Relaxed structures: Pnma TiSi(110) on C2/m CoGe(100)

1 cell of TiSi(110) on 2 of CoGe(100), with [001] along [001]; the film is strained by −0.5% and −2.5% in the plane and +0.9% along its normal. The learned potential PET-MAD placed the film on the substrate, for up to three pairs of terminations. DFT then relaxed up to 6 Å on each side of the interface, with the rest of the substrate held and the rest of the film rigid, and the same atoms of each slab alone.

The interface (24 Co, 24 Ge, 16 Si and 16 Ti atoms), relaxed in r2SCAN+rVV10:
80
Lattice="0 4.8611 0 -7.408 0 0 0 0 43.2" pbc="T T F"
Ge -5.56 3.108 7.429
Ge -1.855 3.108 7.429
Co -5.56 0.704 7.708
Co -1.856 0.704 7.708
Co -3.709 4.099 8.65
Co -0.005 4.099 8.65
Ge -3.708 1.676 8.806
Ge -0.004 1.676 8.806
Ge -5.559 4.182 10.113
Ge -1.855 4.182 10.113
Co -3.706 0.507 10.9
Co -0.002 0.507 10.9
Co -3.706 2.938 10.91
Co -0.002 2.938 10.91
Ge -5.558 1.703 11.688
Ge -1.854 1.703 11.688
Ge -3.704 4.174 12.992
Ge 0 4.174 12.992
Co -3.704 1.733 13.136
Co 0 1.733 13.136
Co -5.556 0.246 14.356
Co -1.852 0.246 14.356
Ge -5.556 2.667 14.5
Ge -1.852 2.667 14.5
Ge -3.704 0.273 15.798
Ge 0 0.273 15.798
Co -5.556 1.47 16.594
Co -1.852 1.47 16.594
Co -5.556 3.901 16.594
Co -1.852 3.901 16.594
Ge -3.704 2.667 17.391
Ge 0 2.667 17.391
Ge -5.551 0.265 18.67
Ge -1.852 0.293 18.656
Co -1.838 2.727 18.822
Co -5.57 2.69 18.883
Co -3.627 1.253 20.006
Co -0.071 1.212 20.072
Ge -3.652 3.641 20.196
Ge -0.062 3.647 20.197
Ge -5.527 1.324 21.279
Ge -1.885 1.255 21.56
Co -3.716 0.001 22.244
Co -0.036 0.052 22.381
Co -0.005 2.39 22.387
Co -3.67 2.41 22.522
Ge -5.62 3.671 22.637
Ge -1.801 3.666 23.137
Ti -5.32 1.235 23.96
Si -0.441 1.259 24.371
Si -4.053 3.901 24.354
Ti -7.003 3.649 24.951
Ti -2.476 2.363 25.537
Si -1.78 4.765 25.793
Si -4.927 2.361 26.155
Ti -4.174 4.85 26.665
Ti -7.07 1.232 26.947
Si -6.311 3.74 27.456
Si -2.08 1.272 27.757
Ti -1.336 3.654 28.148
Ti -4.239 2.385 28.631
Si -3.457 4.742 29.076
Si -6.697 2.31 29.316
Ti -5.917 4.807 29.771
Ti -1.413 1.226 30.227
Si -0.643 3.728 30.662
Si -3.852 1.295 30.922
Ti -3.092 3.649 31.338
Ti -5.968 2.386 31.823
Si -5.214 4.764 32.243
Si -0.995 2.289 32.479
Ti -0.222 4.809 32.958
Ti -3.12 1.2 33.383
Si -2.362 3.688 33.784
Si -5.511 1.258 34.259
Ti -4.787 3.641 34.458
Ti -0.296 2.397 34.882
Si -6.884 4.748 35.566
Si -2.789 2.45 35.766
Ti -1.934 0.03 35.878

The strained slab of Pnma TiSi(110) alone (16 Si and 16 Ti atoms), relaxed in r2SCAN+rVV10:
32
Lattice="0 4.8611 0 -7.408 0 0 0 0 25.6" pbc="T T F"
Ti -5.326 1.176 6.888
Si -4.469 3.612 6.99
Si -0.358 1.345 7.221
Ti -6.931 3.673 7.89
Ti -2.472 2.434 8.298
Si -1.723 4.806 8.517
Si -4.894 2.379 8.99
Ti -4.136 0.002 9.359
Ti -7.032 1.256 9.829
Si -6.259 3.761 10.308
Si -2.056 1.291 10.529
Ti -1.295 3.666 10.969
Ti -4.189 2.404 11.432
Si -3.426 4.763 11.852
Si -6.644 2.331 12.148
Ti -5.874 4.83 12.574
Ti -1.37 1.249 13.03
Si -0.6 3.75 13.465
Si -3.81 1.318 13.725
Ti -3.049 3.671 14.141
Ti -5.925 2.409 14.626
Si -5.171 4.787 15.046
Si -0.952 2.311 15.282
Ti -0.179 4.832 15.761
Ti -3.078 1.222 16.185
Si -2.32 3.711 16.587
Si -5.469 1.281 17.062
Ti -4.745 3.663 17.261
Ti -0.253 2.42 17.685
Si -6.841 4.771 18.368
Si -2.746 2.472 18.569
Ti -1.892 0.053 18.681

The interface (24 Co, 24 Ge, 16 Si and 16 Ti atoms), relaxed in r2SCAN+rVV10:
80
Lattice="0 4.8611 0 -7.408 0 0 0 0 43.2" pbc="T T F"
Ge -3.707 3.121 7.318
Ge -0.003 3.121 7.318
Co -5.56 1.952 8.03
Co -1.856 1.952 8.03
Co -5.56 4.34 7.969
Co -1.856 4.34 7.969
Ge -3.707 0.685 8.677
Ge -0.003 0.685 8.677
Ge -5.557 3.181 10.056
Ge -1.853 3.181 10.056
Co -5.556 0.737 10.206
Co -1.852 0.737 10.206
Co -3.705 4.12 11.378
Co -0.001 4.12 11.378
Ge -3.705 1.685 11.523
Ge -0.001 1.685 11.523
Ge -5.556 4.174 12.818
Ge -1.852 4.174 12.818
Co -3.704 0.509 13.615
Co 0 0.509 13.615
Co -3.704 2.94 13.615
Co 0 2.94 13.615
Ge -5.556 1.706 14.411
Ge -1.852 1.706 14.411
Ge -3.704 4.174 15.709
Ge 0 4.174 15.709
Co -3.704 1.733 15.853
Co 0 1.733 15.853
Co -5.556 0.246 17.073
Co -1.852 0.246 17.073
Ge -5.556 2.667 17.217
Ge -1.852 2.667 17.217
Ge -7.392 0.276 18.529
Ge -3.717 0.253 18.537
Co -1.873 1.459 19.285
Co -5.564 3.876 19.348
Co -1.848 3.895 19.283
Co -5.536 1.468 19.399
Ge -3.691 2.692 20.044
Ge -0.002 2.657 19.995
Ge -1.708 0.313 21.32
Ge -5.597 0.259 21.352
Co -1.862 2.686 21.509
Co -5.238 2.676 21.901
Ge -7.383 3.474 22.632
Co -0.014 1.134 22.662
Ge -3.234 3.843 22.958
Co -2.62 1.25 23.781
Ti -5.476 0.032 23.976
Si -4.676 2.379 24.234
Si -0.64 0.052 24.547
Ti -7.2 2.482 25.069
Ti -2.73 3.764 25.576
Si -1.944 1.413 25.95
Si -5.157 3.775 26.198
Ti -4.391 1.292 26.622
Ti -7.292 0.052 27.047
Si -6.522 2.404 27.535
Si -2.328 0.004 27.814
Ti -1.569 2.506 28.247
Ti -4.479 3.772 28.691
Si -3.71 1.411 29.113
Si -6.928 3.844 29.39
Ti -6.158 1.347 29.835
Ti -1.654 0.067 30.291
Si -0.884 2.427 30.726
Si -4.094 4.859 30.986
Ti -3.333 2.506 31.401
Ti -6.209 3.768 31.887
Si -5.455 1.39 32.307
Si -1.236 3.866 32.543
Ti -0.464 1.345 33.022
Ti -3.362 0.093 33.446
Si -2.604 2.466 33.848
Si -5.753 0.035 34.323
Ti -5.029 2.514 34.522
Ti -0.537 3.757 34.946
Si -7.125 1.407 35.629
Si -3.03 3.705 35.829
Ti -2.176 1.263 35.941

The interface (24 Co, 24 Ge, 16 Si and 16 Ti atoms), relaxed in r2SCAN+rVV10:
80
Lattice="0 4.8611 0 -7.408 0 0 0 0 43.2" pbc="T T F"
Ge -3.707 3.121 7.219
Ge -0.003 3.121 7.219
Co -5.56 1.952 7.93
Co -1.856 1.952 7.93
Co -5.56 4.34 7.87
Co -1.856 4.34 7.87
Ge -3.707 0.685 8.577
Ge -0.003 0.685 8.577
Ge -5.557 3.181 9.957
Ge -1.853 3.181 9.957
Co -5.556 0.737 10.106
Co -1.852 0.737 10.106
Co -3.705 4.12 11.278
Co -0.001 4.12 11.278
Ge -3.705 1.685 11.423
Ge -0.001 1.685 11.423
Ge -5.556 4.174 12.719
Ge -1.852 4.174 12.719
Co -3.704 0.509 13.515
Co 0 0.509 13.515
Co -3.704 2.94 13.515
Co 0 2.94 13.515
Ge -5.556 1.706 14.312
Ge -1.852 1.706 14.312
Ge -3.704 4.174 15.61
Ge 0 4.174 15.61
Co -3.704 1.733 15.753
Co 0 1.733 15.753
Co -5.556 0.246 16.974
Co -1.852 0.246 16.974
Ge -5.556 2.667 17.118
Ge -1.852 2.667 17.118
Ge -7.403 0.224 18.427
Ge -3.709 0.303 18.407
Co -5.502 3.841 19.192
Co -1.905 3.861 19.168
Co -5.604 1.4 19.328
Co -1.813 1.408 19.287
Ge -0.003 2.73 19.802
Ge -3.695 2.628 19.874
Ge -5.236 0.201 21.272
Ge -2.11 0.322 21.346
Co -1.946 2.725 21.467
Co -7.38 1.182 21.626
Co -5.294 2.705 21.613
Ge -0.001 3.712 22.291
Ge -3.311 3.559 23.03
Co -3.876 1.041 23.118
Si -6.171 1.248 23.443
Ti -5.563 3.581 24.135
Ti -1.098 2.214 24.256
Si -0.367 4.627 24.76
Si -3.516 2.142 25.105
Ti -2.769 4.624 25.517
Ti -5.693 1.063 25.942
Si -4.873 3.562 26.483
Si -0.734 1.142 26.665
Ti -7.359 3.502 27.105
Ti -2.857 2.206 27.579
Si -2.086 4.575 28.015
Si -5.322 2.124 28.29
Ti -4.543 4.636 28.749
Ti -0.047 1.05 29.18
Si -6.695 3.552 29.613
Si -2.499 1.13 29.888
Ti -1.729 3.489 30.321
Ti -4.624 2.216 30.759
Si -3.854 4.564 31.194
Si -7.063 2.123 31.451
Ti -6.285 4.639 31.931
Ti -1.781 1.045 32.364
Si -1.015 3.524 32.752
Si -4.234 1.118 33.051
Ti -3.448 3.479 33.489
Ti -6.329 2.244 33.863
Si -5.553 4.633 34.535
Si -1.276 2.223 34.795
Ti -0.632 4.686 34.916
Ti -3.403 1.056 35.402
Si -2.762 3.505 36.047

The strained slab of Pnma TiSi(110) alone (16 Si and 16 Ti atoms), relaxed in r2SCAN+rVV10:
32
Lattice="0 4.8611 0 -7.408 0 0 0 0 25.6" pbc="T T F"
Si -6.317 1.093 6.492
Ti -5.66 3.483 7.123
Ti -1.032 2.252 7.602
Si -0.397 4.638 7.706
Si -3.519 2.168 7.989
Ti -2.737 4.642 8.659
Ti -5.632 1.027 9.024
Si -4.839 3.53 9.474
Si -0.664 1.079 9.765
Ti -7.303 3.463 10.153
Ti -2.806 2.197 10.605
Si -2.024 4.554 11.093
Si -5.26 2.127 11.329
Ti -4.483 4.632 11.765
Ti -7.388 1.046 12.23
Si -6.628 3.549 12.663
Si -2.432 1.126 12.938
Ti -1.662 3.485 13.371
Ti -4.557 2.213 13.809
Si -3.787 4.561 14.244
Si -6.997 2.119 14.501
Ti -6.218 4.636 14.981
Ti -1.714 1.041 15.414
Si -0.949 3.52 15.802
Si -4.167 1.115 16.101
Ti -3.382 3.476 16.538
Ti -6.262 2.24 16.913
Si -5.486 4.63 17.585
Si -1.209 2.22 17.845
Ti -0.565 4.683 17.966
Ti -3.336 1.053 18.452
Si -2.695 3.501 19.097
